Relaxed structures from a DFT study of a Ge dangling bond (backed by two O and one Ge) near the interface of GeO2 on Ge(001) (model 2)

They can include metastable forms and reference structures, such as a clean host or a free molecule. Learned potentials proposed many of the starting structures, and made any amorphous part.

A periodic cell (Ge248H7O128, charge -1), relaxed in HSE06:
383
Lattice="11.3532 11.3532 0 -11.3532 11.3532 0 -0.3471 0.6245 28.2975" pbc="T T T"
O -0.241 2.497 0.098
O -0.239 13.864 0.094
Ge -6.766 15.678 0.1
Ge 4.577 15.68 0.114
O -5.126 8.178 0.165
O 6.218 8.177 0.157
O 0.642 8.354 0.174
Ge -3.703 13.033 0.189
Ge 7.645 13.026 0.197
O 0.656 19.721 0.182
O -7.363 9.806 0.346
O 3.991 9.81 0.359
O -1.509 10.149 0.908
O 9.846 10.15 0.909
O -1.804 4.506 1.036
O -1.806 15.862 1.039
Ge 2.912 5.704 1.407
Ge -6.147 8.972 1.353
Ge 5.209 8.97 1.357
Ge 2.901 17.057 1.415
Ge -0.287 9.003 1.539
Ge -0.284 20.359 1.544
Ge -2.945 5.723 1.646
Ge -2.651 11.337 1.631
Ge 8.705 11.336 1.638
Ge -5.488 14.183 1.551
Ge 5.862 14.182 1.556
Ge -2.945 17.082 1.645
Ge 0.391 2.435 1.759
Ge -9.1 12.113 1.761
Ge 2.249 12.118 1.769
Ge 0.386 13.793 1.759
Ge 1.383 4.413 2.838
Ge -7.237 7.289 2.842
Ge 4.118 7.287 2.843
Ge -4.455 10.156 2.819
Ge 6.901 10.153 2.823
Ge 1.378 15.765 2.846
Ge -1.542 7.314 2.861
Ge -1.539 18.669 2.862
Ge -10.067 10.225 3
Ge 1.283 10.222 2.997
Ge -7.154 13.002 2.961
Ge 4.197 13.002 2.966
Ge -1.423 1.496 3.123
Ge -1.427 12.848 3.121
Ge -4.379 15.746 3.07
Ge 6.974 15.745 3.074
Ge -0.087 5.853 4.241
Ge -0.089 17.207 4.246
Ge -8.639 8.698 4.304
Ge -3.032 8.691 4.269
Ge 2.712 8.697 4.302
Ge 8.325 8.69 4.272
Ge -2.891 2.991 4.411
Ge 2.804 3.109 4.373
Ge -5.811 5.915 4.353
Ge 5.543 5.913 4.355
Ge -5.776 11.536 4.357
Ge 5.576 11.535 4.357
Ge -2.893 14.345 4.41
Ge 2.802 14.462 4.378
Ge -0.088 11.474 4.571
Ge 11.268 11.476 4.573
Ge 1.292 7.272 5.724
Ge 4.157 10.091 5.75
Ge 1.293 18.626 5.726
Ge 1.391 1.635 5.798
Ge -1.463 4.448 5.753
Ge 4.154 4.509 5.817
Ge -4.355 7.285 5.768
Ge 6.999 7.283 5.769
Ge -7.194 10.092 5.751
Ge -1.613 10.053 5.801
Ge 9.744 10.053 5.803
Ge -4.359 12.947 5.794
Ge 6.993 12.948 5.791
Ge 1.387 12.987 5.797
Ge -1.465 15.801 5.755
Ge 4.154 15.865 5.818
Ge -0.057 3.037 7.198
Ge -2.917 5.854 7.16
Ge 2.708 5.895 7.208
Ge -5.773 8.697 7.194
Ge -0.147 8.654 7.178
Ge 5.578 8.696 7.191
Ge -8.582 11.538 7.189
Ge -2.961 11.52 7.219
Ge 2.768 11.537 7.186
Ge 8.392 11.522 7.215
Ge -5.773 14.4 7.189
Ge -0.059 14.388 7.2
Ge 5.58 14.401 7.187
Ge -2.918 17.206 7.163
Ge 2.709 17.249 7.211
Ge -0.143 20.008 7.181
Ge -1.504 1.6 8.59
Ge 1.324 4.45 8.642
Ge -4.344 4.456 8.594
Ge -1.526 7.242 8.627
Ge -7.194 7.286 8.617
Ge 4.159 7.285 8.613
Ge -4.373 10.119 8.637
Ge 1.291 10.123 8.553
Ge 6.979 10.121 8.629
Ge -7.186 12.969 8.61
Ge -1.505 12.952 8.595
Ge 4.164 12.971 8.605
Ge -4.343 15.806 8.598
Ge 1.323 15.803 8.641
Ge -1.523 18.595 8.626
Ge 1.298 21.474 8.558
Ge -2.926 3.031 9.994
Ge -8.627 8.725 9.982
Ge -2.957 8.665 10.028
Ge 2.719 8.724 9.969
Ge -0.09 11.534 10.028
Ge -5.773 11.573 10.032
Ge 5.575 11.569 10.024
Ge -2.927 14.381 10.001
Ge -5.776 17.202 10.038
Ge 5.579 17.204 10.04
Ge -2.958 20.022 10.018
Ge -0.088 22.89 10.023
Ge -0.106 5.843 10.06
Ge -8.603 14.378 10.053
Ge 2.748 14.375 10.053
Ge -0.106 17.196 10.061
Ge 1.349 7.293 11.404
Ge -7.214 10.143 11.392
Ge -1.52 10.083 11.414
Ge 4.126 10.141 11.38
Ge -4.363 13.012 11.436
Ge 6.988 13.012 11.422
Ge 1.35 18.642 11.408
Ge -1.515 21.433 11.405
Ge -1.537 4.416 11.46
Ge -4.384 7.278 11.482
Ge -10.024 12.954 11.473
Ge 1.324 12.959 11.476
Ge -7.175 15.781 11.492
Ge -1.535 15.769 11.461
Ge 4.173 15.784 11.489
Ge -4.379 18.632 11.469
Ge 8.374 11.513 12.743
Ge -5.847 8.732 12.844
Ge -0.074 8.666 12.823
Ge 5.487 8.718 12.819
Ge -2.978 11.513 12.761
Ge -0.074 20.022 12.824
Ge -0.106 3.026 12.889
Ge -2.961 5.829 12.884
Ge 2.759 5.906 12.857
Ge -8.551 11.545 12.867
Ge 2.786 11.532 12.862
Ge -0.112 14.377 12.898
Ge 5.598 14.385 12.944
Ge -2.962 17.186 12.876
Ge 2.758 17.255 12.867
Ge -5.749 14.395 12.957
Ge -1.452 7.211 14.238
Ge 1.371 10.067 14.218
Ge -4.439 10.191 14.207
Ge 6.914 10.167 14.162
Ge -1.595 12.888 14.189
Ge 9.775 12.867 14.176
Ge -1.44 18.552 14.233
Ge 1.394 21.409 14.205
Ge 1.324 4.522 14.261
Ge 4.119 7.336 14.346
Ge 4.218 12.888 14.342
Ge 1.322 15.869 14.269
Ge 4.107 18.705 14.346
Ge -7.111 12.885 14.357
Ge -4.339 15.828 14.419
Ge 6.982 15.83 14.414
Ge -3.079 8.584 15.408
Ge -3.087 19.924 15.373
Ge -0.098 11.478 15.502
Ge -8.553 14.447 15.548
Ge -0.035 22.859 15.488
Ge 8.397 14.26 15.626
Ge 2.771 14.417 15.569
Ge -3.026 14.202 15.663
Ge -0.109 5.855 15.798
Ge -5.512 6.298 15.767
Ge 2.667 8.692 15.804
Ge 5.625 11.438 15.828
Ge -0.117 17.191 15.806
Ge -5.49 17.641 15.769
Ge 2.671 20.061 15.828
Ge -5.66 11.522 15.88
O -4.212 7.427 16.102
O -4.228 18.814 16.127
H -7.722 15.314 16.506
H 3.618 15.276 16.522
O 8.833 9.426 16.793
Ge -10.148 13.131 16.771
Ge 1.155 13.1 16.783
Ge -1.248 3.996 16.944
O -2.504 9.318 16.887
Ge -1.281 15.323 16.917
Ge -7.282 10.156 17.227
Ge 7.058 12.939 17.165
Ge -0.965 21.45 17.229
Ge 1.052 7.465 17.29
Ge -0.993 10.098 17.295
Ge 4.035 10.116 17.254
Ge 1.045 18.809 17.291
O 5.268 6.207 17.446
Ge -4.196 12.888 17.399
O 5.26 17.584 17.447
O 0.047 2.92 17.502
O 0.049 14.295 17.501
O 0.039 8.778 17.887
O -0.014 20.108 17.871
O 5.925 14.061 18.008
O -5.451 14.054 18.056
Ge -8.754 11.906 18.342
Ge 2.583 11.891 18.353
O -2.122 15.682 18.431
O -2.129 4.266 18.454
O 4.573 8.91 18.472
O -6.759 8.951 18.455
O 9.991 11.247 18.491
O -1.227 11.301 18.515
O 1.652 6.601 18.729
O 1.639 17.973 18.748
Ge -6.027 7.396 18.768
Ge 5.301 7.35 18.781
Ge 8.364 11.805 18.892
O 7.337 10.371 18.977
O -3.777 10.455 19.085
O 3.359 13.339 19.069
O -8.032 13.368 19.077
Ge -2.714 11.948 19.368
O 1.707 10.947 19.547
O -9.748 11.005 19.485
Ge -6.379 13.732 19.485
Ge 5.001 13.744 19.453
O 6.789 7.737 19.63
O -4.525 7.775 19.579
O 4.416 6.394 19.961
O 4.438 17.8 19.955
Ge -1.49 4.235 20.068
Ge -1.514 15.609 20.051
O -5.825 12.225 20.179
O 5.648 12.285 20.166
H 8.514 12.538 20.22
O -0.578 5.713 20.28
Ge 1.163 5.905 20.259
Ge -4.007 9.283 20.303
Ge 7.285 9.267 20.302
O -0.587 17.077 20.305
Ge 1.151 17.257 20.272
O -0.497 2.844 20.436
O -0.53 14.217 20.444
O 1.862 4.304 20.545
O 1.846 15.65 20.547
O 5.158 15.02 20.604
O -6.234 14.976 20.684
O -2.927 15.391 21.027
O -2.507 20.426 21.025
O -2.882 3.99 21.071
O -2.521 8.948 21.149
Ge 1.093 11.236 21.144
Ge -10.246 11.257 21.128
Ge 5.049 16.668 21.126
Ge -6.338 16.635 21.162
Ge 0.956 3.045 21.382
O -0.607 10.979 21.368
Ge 0.923 14.403 21.387
O -0.59 22.39 21.39
O 1.581 6.911 21.623
O -5.01 9.975 21.592
O 6.342 10.006 21.598
O -9.656 12.845 21.572
O 1.649 12.842 21.563
O 1.594 18.242 21.644
O -4.799 5.839 21.817
Ge -5.639 11.58 21.773
Ge 5.704 11.612 21.764
O -4.85 17.179 21.876
O -9.511 9.973 22.021
O 1.791 9.968 22.091
O 3.987 8.312 22.344
Ge -1.597 9.888 22.293
Ge -1.604 21.281 22.256
Ge -3.467 4.908 22.418
O -7.357 8.292 22.367
Ge -3.485 16.255 22.416
O 3.901 16.743 22.433
O 3.857 5.402 22.459
O 4.174 11.33 22.533
O -7.123 11.299 22.641
Ge 2.984 6.886 22.655
O -4.84 12.802 22.702
O 6.484 12.809 22.732
Ge 3.006 18.212 22.662
Ge 3.334 9.854 22.842
O -2.129 5.885 22.934
Ge -8.009 9.838 22.851
O -2.153 17.249 22.92
O 0.511 3.579 22.979
O 0.504 14.936 22.992
O -0.965 19.935 23.149
O -0.932 8.581 23.227
O -2.523 10.942 23.338
O 8.806 10.951 23.315
O -3.91 15.237 23.753
O 7.399 15.269 23.755
Ge -2.009 18.714 23.831
Ge -2 7.35 23.855
O -3.648 7.936 24.017
O -3.65 19.318 24.004
Ge -4.633 13.716 24.157
Ge 6.714 13.738 24.177
O -10.73 11.036 24.264
O 0.627 11.064 24.283
O 2.637 6.992 24.367
H -9.999 10.417 24.43
H 1.368 10.458 24.442
O 2.672 18.283 24.379
Ge 0.922 3.272 24.637
O -8.377 9.72 24.577
O 3.035 9.77 24.581
Ge 0.92 14.635 24.649
O -8.778 14.079 24.754
O 2.575 14.089 24.759
Ge -2.882 11.228 25.015
Ge 8.468 11.24 24.998
O -6.014 14.134 25.125
O -3.513 12.849 25.169
O 7.861 12.871 25.158
O 5.342 14.133 25.163
O -1.16 7.051 25.334
O -1.145 18.422 25.297
O 0.689 4.812 25.38
O 5.118 8.137 25.389
O -6.239 8.152 25.394
Ge 3.371 8.226 25.37
Ge -4.528 8.492 25.419
Ge 6.824 8.508 25.412
O 0.688 16.176 25.391
Ge 3.366 19.547 25.372
O -0.095 2.115 25.451
O -0.093 13.484 25.48
O -4.186 10.2 25.58
O 7.152 10.222 25.56
Ge -11.237 11.759 25.753
Ge 0.112 11.773 25.776
Ge -7.53 14.098 25.958
Ge 3.814 14.103 25.974
O -1.506 11.163 26.097
O 9.847 11.15 26.072
Ge -0.578 5.672 26.188
Ge -0.586 17.046 26.177
O -1.964 4.67 26.554
O -1.973 16.049 26.551
O -3.829 7.568 26.72
O -3.821 18.946 26.714
O 2.526 8.164 26.878
O 2.528 19.489 26.885
O -10.092 11.359 27.017
O 1.258 11.36 27.035
O -7.532 12.664 26.967
O 3.814 12.665 26.976
O -7.807 15.488 26.985
O 3.529 15.489 27.003
H -4.706 13.178 27.205
H 6.639 13.167 27.215
O 0.193 6.337 27.594
O 0.161 17.717 27.592
O -5.986 17.456 27.68
O 5.348 17.461 27.691
Ge -8.674 11.79 27.987
Ge 2.677 11.793 28.001
Ge -2.176 3.86 28.091
Ge 1.317 7.603 28.052
Ge -2.173 15.225 28.085
Ge 1.311 18.955 28.058
Ge -4.737 7.232 28.171
Ge -4.73 18.591 28.162
